Relaxed surfaces of V7Cr (I4/mmm)

Miller indices refer to the conventional cell with roughly a = 4.2 Å, c = 12.0 Å. A slab's termination, or an adsorbate's site, needn't be the most stable one. Unless it was free, the lattice is the bulk crystal's, which may come from another functional.

A (100) slab (5 Cr and 35 V atoms), relaxed in RPBE:
40
Lattice="4.2414 0 0 0 11.9873 0 0 0 23.0429" pbc="T T F"
V 0 0 7.342
V 2.121 1.478 7.407
V 0 2.979 7.39
V 2.121 4.557 7.381
V 2.121 7.431 7.381
V 0 9.008 7.39
V 2.121 10.509 7.407
Cr 0 5.994 7.494
Cr 2.121 0 9.398
V 0 1.471 9.401
V 2.121 3.007 9.402
V 0 4.511 9.424
V 2.121 5.994 9.413
V 0 7.476 9.424
V 2.121 8.98 9.402
V 0 10.517 9.401
V 0 0 11.521
V 2.121 1.464 11.521
V 0 2.971 11.521
V 2.121 4.518 11.521
Cr 0 5.994 11.521
V 2.121 7.469 11.521
V 0 9.016 11.521
V 2.121 10.523 11.521
Cr 2.121 0 13.645
V 0 1.471 13.642
V 2.121 3.007 13.641
V 0 4.511 13.619
V 2.121 5.994 13.63
V 0 7.476 13.619
V 2.121 8.98 13.641
V 0 10.517 13.642
Cr 0 5.994 15.549
V 2.121 1.478 15.636
V 2.121 10.509 15.636
V 0 0 15.701
V 0 2.979 15.652
V 2.121 4.557 15.662
V 2.121 7.431 15.662
V 0 9.008 15.652

A (100) slab with CO added as an adsorbate (1 C, 10 Cr, 1 O and 70 V atoms), relaxed in RPBE with the first 48 atoms held:
82
Lattice="8.4829 0 0 0 11.9873 0 0 0 23.0429" pbc="T T F"
V 0 0 6.092
V 4.241 0 6.092
V 0 2.979 6.14
V 4.241 2.979 6.14
V 2.121 4.557 6.131
V 6.362 4.557 6.131
V 2.121 7.431 6.131
V 6.362 7.431 6.131
V 0 9.008 6.14
V 4.241 9.008 6.14
V 2.121 1.478 6.157
V 6.362 1.478 6.157
Cr 0 5.994 6.244
Cr 4.241 5.994 6.244
V 2.121 10.509 6.157
V 6.362 10.509 6.157
Cr 2.121 0 8.148
Cr 6.362 0 8.148
V 0 1.471 8.151
V 4.241 1.471 8.151
V 2.121 3.007 8.152
V 6.362 3.007 8.152
V 0 4.511 8.174
V 4.241 4.511 8.174
V 2.121 5.994 8.163
V 6.362 5.994 8.163
V 0 7.476 8.174
V 4.241 7.476 8.174
V 2.121 8.98 8.152
V 6.362 8.98 8.152
V 0 10.517 8.151
V 4.241 10.517 8.151
V 0 0 10.271
V 4.241 0 10.271
V 2.121 1.464 10.271
V 6.362 1.464 10.271
V 0 2.971 10.271
V 4.241 2.971 10.271
V 2.121 4.518 10.271
V 6.362 4.518 10.271
Cr 0 5.994 10.271
Cr 4.241 5.994 10.271
V 2.121 7.469 10.271
V 6.362 7.469 10.271
V 0 9.016 10.271
V 4.241 9.016 10.271
V 2.121 10.523 10.271
V 6.362 10.523 10.271
V 4.248 1.473 12.406
V 8.463 1.473 12.412
V 2.11 3.008 12.395
V 6.346 3.007 12.423
V 4.247 4.511 12.377
V 8.463 4.515 12.382
V 2.118 5.99 12.363
V 6.361 5.999 12.359
V 0.004 7.468 12.36
V 4.246 7.471 12.36
V 2.124 8.979 12.394
V 6.372 8.984 12.373
V 0.002 10.522 12.38
V 4.248 10.517 12.38
Cr 2.115 11.984 12.379
Cr 6.364 11.983 12.38
Cr 4.293 6.036 14.287
Cr 8.443 6 14.286
V 6.318 1.432 14.398
V 2.113 1.48 14.413
V 6.307 4.602 14.428
V 2.121 7.379 14.391
V 6.386 7.471 14.401
V 0.014 9.002 14.401
V 4.228 8.998 14.383
V 6.385 10.495 14.385
V 2.119 10.553 14.355
V 4.301 11.932 14.436
V 8.444 11.982 14.442
V 4.29 2.995 14.482
V 2.11 4.544 14.465
V 8.384 3.016 14.557
C 1.419 2.985 15.686
O 2.743 2.985 15.886

A (100) slab with CO added as an adsorbate (1 C, 10 Cr, 1 O and 70 V atoms), relaxed in RPBE with the first 48 atoms held:
82
Lattice="8.4829 0 0 0 11.9873 0 0 0 23.0429" pbc="T T F"
V 0 0 6.092
V 4.241 0 6.092
V 0 2.979 6.14
V 4.241 2.979 6.14
V 2.121 4.557 6.131
V 6.362 4.557 6.131
V 2.121 7.431 6.131
V 6.362 7.431 6.131
V 0 9.008 6.14
V 4.241 9.008 6.14
V 2.121 1.478 6.157
V 6.362 1.478 6.157
Cr 0 5.994 6.244
Cr 4.241 5.994 6.244
V 2.121 10.509 6.157
V 6.362 10.509 6.157
Cr 2.121 0 8.148
Cr 6.362 0 8.148
V 0 1.471 8.151
V 4.241 1.471 8.151
V 2.121 3.007 8.152
V 6.362 3.007 8.152
V 0 4.511 8.174
V 4.241 4.511 8.174
V 2.121 5.994 8.163
V 6.362 5.994 8.163
V 0 7.476 8.174
V 4.241 7.476 8.174
V 2.121 8.98 8.152
V 6.362 8.98 8.152
V 0 10.517 8.151
V 4.241 10.517 8.151
V 0 0 10.271
V 4.241 0 10.271
V 2.121 1.464 10.271
V 6.362 1.464 10.271
V 0 2.971 10.271
V 4.241 2.971 10.271
V 2.121 4.518 10.271
V 6.362 4.518 10.271
Cr 0 5.994 10.271
Cr 4.241 5.994 10.271
V 2.121 7.469 10.271
V 6.362 7.469 10.271
V 0 9.016 10.271
V 4.241 9.016 10.271
V 2.121 10.523 10.271
V 6.362 10.523 10.271
V 0.006 4.507 12.322
V 8.479 7.506 12.301
Cr 2.128 0.001 12.393
V 0.001 1.446 12.361
V 4.257 1.478 12.389
V 2.12 3.001 12.433
V 6.381 3.016 12.405
V 4.239 4.513 12.432
V 2.106 5.986 12.396
V 6.368 5.992 12.399
V 4.231 7.466 12.364
V 2.117 8.974 12.378
V 6.357 8.979 12.375
V 4.238 10.513 12.378
V 8.482 10.507 12.377
Cr 6.369 11.981 12.376
Cr 4.231 5.988 14.317
Cr 8.458 6.108 14.325
V 2.185 1.43 14.36
V 6.375 1.432 14.374
V 8.429 2.888 14.428
V 4.316 2.982 14.405
V 2.126 7.431 14.406
V 6.333 7.475 14.42
V 4.216 8.995 14.383
V 8.477 8.965 14.402
V 2.112 10.496 14.387
V 6.388 10.492 14.371
V 8.468 11.949 14.436
V 4.241 11.971 14.43
V 6.435 4.585 14.493
V 2.117 4.542 14.559
C 0.139 4.711 15.531
O 0.865 3.778 16.117
